Relaxed surfaces of Ba2LuO4 (I4/mmm)

Miller indices refer to the conventional cell with roughly a = 4.3 Å, c = 13.6 Å. A slab's termination, or an adsorbate's site, needn't be the most stable one. Unless it was free, the lattice is the bulk crystal's, which may come from another functional.

A (103) slab (16 Ba, 8 Lu and 32 O atoms, net moment 3.8 μB), relaxed in r2SCAN:
56
Lattice="8.5656 0 0 -2.1414 9.2704 0 0 0 28.2137" pbc="T T F"
O 6.422 8.764 7.962
O -0.006 0.8 8.234
O 4.287 0.994 8.68
O 0.02 6.237 9.079
O 4.266 6.226 9.106
Ba 0.161 9.087 9.401
Ba 4.117 9.077 9.4
Lu 6.434 6.341 9.528
Lu 2.134 6.225 9.562
Ba 4.307 3.236 9.753
Ba -0.014 3.153 9.857
O 6.456 4.607 10.641
O 2.118 4.56 10.701
O 2.125 7.729 10.965
O 1.904 1.62 11.1
O 6.652 1.644 11.076
O 6.448 7.671 11.077
O 4.284 3.23 12.417
Ba -0.026 6.181 12.445
Ba 4.294 6.169 12.448
Lu 6.427 3.322 12.531
Lu 2.14 3.295 12.552
O 0.001 3.446 12.555
Ba 4.289 0.42 12.85
Ba -0.009 0.453 12.763
O 6.325 5.059 13.885
O 2.264 4.98 13.955
O 2.168 1.824 14.106
O 6.398 1.878 14.107
O 0.099 7.913 14.328
O 4.16 7.992 14.259
Ba 4.276 3.282 15.364
Ba 0.009 3.249 15.45
O -0.001 0.256 15.659
Lu 2.139 0.38 15.683
Lu 6.426 0.407 15.662
O 4.281 0.471 15.797
Ba 2.13 6.803 15.766
Ba 6.451 6.791 15.769
O 1.913 2.058 17.137
O 6.662 2.081 17.113
O -0.024 5.301 17.137
O 4.3 5.243 17.249
O 4.306 8.412 17.513
O -0.032 8.365 17.572
Ba 0.014 0.549 18.357
Ba 4.258 0.466 18.46
Lu -0.01 6.632 18.686
Lu 4.291 6.747 18.651
Ba 2.307 3.895 18.814
Ba 6.263 3.885 18.813
O 2.158 6.746 19.108
O 6.404 6.735 19.135
O 4.279 2.708 19.534
O 0.006 2.902 19.98
O 0.002 4.208 20.252

A (001) slab (8 Ba, 4 Lu and 16 O atoms, net moment 3.9 μB), relaxed in r2SCAN:
28
Lattice="4.2828 0 0 0 8.5656 0 0 0 26.8488" pbc="T T F"
O 3.764 4.289 7.811
O 4.252 8.562 7.92
Ba 2.211 2.015 8.179
Ba 2.209 6.556 8.184
O 2.158 4.279 9.721
O 0.039 2.142 9.99
O 0.041 6.428 10.001
Lu 0.036 0.001 10.121
O 2.176 0.007 10.062
Lu 0.018 4.287 10.067
Ba 2.18 2.143 12
Ba 2.172 6.433 12.031
O 4.27 4.277 12.222
O 0.034 0.006 12.278
O 2.175 2.145 14.543
O 2.125 6.439 14.598
Ba 0.039 0.01 14.82
Ba 0.033 4.283 14.789
Lu 2.178 2.151 16.7
O 2.18 0.01 16.83
O 0.035 2.145 16.759
O 2.183 4.289 16.82
Lu 2.159 6.431 16.753
O 0.017 6.437 17.1
Ba 0.07 0.138 18.643
Ba 0.068 4.163 18.635
O 2.112 2.153 18.901
O 1.623 6.43 19.01

A (213) slab (12 Ba, 6 Lu and 24 O atoms, net moment 1.8 μB), relaxed in r2SCAN with the first 14 atoms held:
42
Lattice="7.3377 0 0 1.2499 9.4947 0 0 0 25.6156" pbc="T T F"
O 5.463 0.247 11.437
O 0.738 1.835 11.419
O 4.1 8.154 11.455
Ba 7.841 4.763 12.197
O 5.463 3.145 12.317
Lu 6.088 7.892 12.317
Ba 3.085 1.526 12.437
O 2.85 4.454 13.215
O 5.463 6.042 13.197
O 8.076 7.63 13.179
Ba 6.591 1.064 13.957
Lu 4.838 4.193 14.077
O 5.463 8.94 14.077
Ba 3.085 7.321 14.196
O 5.788 6.726 7.432
O 6.917 7.458 7.356
O 1.208 0.217 8.495
O 7.314 0.758 8.754
Lu 7.375 5.79 8.891
Ba 1.761 2.791 9.01
Ba 5.239 9.03 9.232
O 6.612 3.996 9.536
O 1.91 5.446 9.719
O 3.956 2.052 9.803
O 6.619 6.925 10.368
Lu 6.02 2.155 10.58
Ba 4.264 5.262 10.836
Ba 1.675 8.458 10.775
O 4.204 2.306 14.923
O 1.561 0.56 15.115
O 6.765 4.006 15.202
Ba 6.708 6.857 15.541
Ba 1.88 3.421 15.644
Lu 3.691 0.441 15.92
O 4.081 5.111 16.115
O 5.822 0.586 16.61
O 1.672 6.917 16.846
O 4.463 7.989 16.966
Ba 5.264 2.925 17.228
Ba 0.773 0.095 17.418
O 2.879 1.872 17.475
Lu 3.453 6.376 17.52

A (110) slab (8 Ba, 4 Lu and 16 O atoms, net moment 4 μB), relaxed in r2SCAN:
28
Lattice="6.0568 0 0 -3.0284 6.6836 0 0 0 27.9135" pbc="T T F"
O 1.995 0 8.303
Lu 0.078 0 9.413
O -0.318 2.113 9.493
O 2.71 4.571 9.493
Ba 3.078 2.065 9.604
Ba 0.049 4.619 9.604
O 4.524 0 10.835
O 1.505 0 10.862
Lu 3.028 0 12.448
O 3.099 2.204 12.365
O 0.071 4.479 12.365
Ba -0.042 1.917 12.479
Ba 2.986 4.767 12.479
O 1.488 0 13.928
O 4.517 0 13.985
Ba 2.986 1.917 15.434
Ba -0.042 4.767 15.434
Lu -0.001 0 15.466
O 0.071 2.204 15.548
O 3.099 4.479 15.548
O 1.495 0 17.078
O 4.534 0 17.052
Ba 0.049 2.065 18.31
Ba 3.078 4.619 18.31
O 2.71 2.113 18.421
O -0.318 4.571 18.421
Lu 3.106 0 18.5
O 5.023 0 19.611

A (312) slab (16 Ba, 8 Lu and 32 O atoms, net moment 5.9 μB), relaxed in r2SCAN with the first 20 atoms held:
56
Lattice="7.3377 0 0 2.3383 12.5868 0 0 0 26.4189" pbc="T T F"
Ba 7.841 3.114 11.601
O 5.576 9.501 11.652
O 6.713 0.48 11.882
O 4.213 6.774 11.882
O 2.85 4.047 12.112
Ba 7.923 10.433 12.163
Lu 4.838 4.836 12.546
Ba 4.092 11.826 12.928
O 6.826 5.626 12.979
O 5.463 2.898 13.209
O 2.963 9.192 13.209
O 4.1 0.171 13.44
Ba 1.835 6.558 13.491
Lu 6.088 0.961 13.873
O 0.738 1.75 14.307
Ba 5.341 7.951 14.255
O 4.213 5.317 14.537
O 9.051 11.61 14.537
Ba 3.085 2.683 14.818
O 7.688 8.883 14.767
O 4.623 4.802 7.715
O 3.162 11.557 8.09
Ba 1.86 9.438 8.474
Lu 6.314 3.906 8.67
O 4.186 8.331 9.188
O 6.515 1.964 9.28
O 7.92 5.012 9.281
Ba 5.361 10.938 9.271
Ba 2.98 5.694 9.586
O 7.795 11.427 9.605
Lu 7.316 0.08 9.831
O 5.29 4.384 10.389
O 2.005 0.629 10.538
Ba 6.546 6.986 10.458
O 2.986 10.655 10.501
O 1.553 8.018 10.694
Ba 4.297 1.72 10.959
Lu 3.606 8.7 11.233
Lu 2.305 9.68 15.185
Ba 6.668 4.029 15.455
O 4.377 10.398 15.79
Ba 6.724 11.433 15.92
O 2.91 7.757 16.045
O 5.682 1.418 16.054
O 1.529 5.274 16.107
Lu 3.654 5.721 16.466
Ba 0.589 0.129 16.778
O 5.38 7.036 16.994
O 2.984 0.875 17.081
Ba 7.851 7.486 17.088
O 4.414 3.852 17.158
O 9.057 10.094 17.26
Lu 4.598 1.913 17.771
Ba 4.071 9.076 17.85
O 6.28 0.933 19.024
O 5.357 1.39 19.872

A (100) slab (10 Ba, 5 Lu and 20 O atoms, net moment 4.9 μB), relaxed in r2SCAN:
35
Lattice="4.2828 0 0 0 13.3673 0 0 0 24.3656" pbc="T T F"
O 2.141 0 7.771
Lu 0 0 7.949
O 2.141 6.684 7.854
Ba 0 4.702 8.145
Ba 0 8.665 8.145
O 0 2.161 8.225
O 0 11.207 8.225
O 2.141 4.488 9.933
O 2.141 8.879 9.933
O 0 0 10.014
Lu 2.141 6.684 10.017
Ba 2.141 1.915 10.053
O 0 6.684 10.063
Ba 2.141 11.452 10.053
Lu 0 0 12.183
O 2.141 0 12.183
O 0 2.19 12.183
Ba 0 4.756 12.183
O 2.141 6.684 12.183
Ba 0 8.612 12.183
O 0 11.177 12.183
Ba 2.141 1.915 14.313
O 0 6.684 14.303
Lu 2.141 6.684 14.349
Ba 2.141 11.452 14.313
O 0 0 14.352
O 2.141 4.488 14.433
O 2.141 8.879 14.433
O 0 2.161 16.141
O 0 11.207 16.141
Ba 0 4.702 16.22
Ba 0 8.665 16.22
Lu 0 0 16.417
O 2.141 6.684 16.512
O 2.141 0 16.594
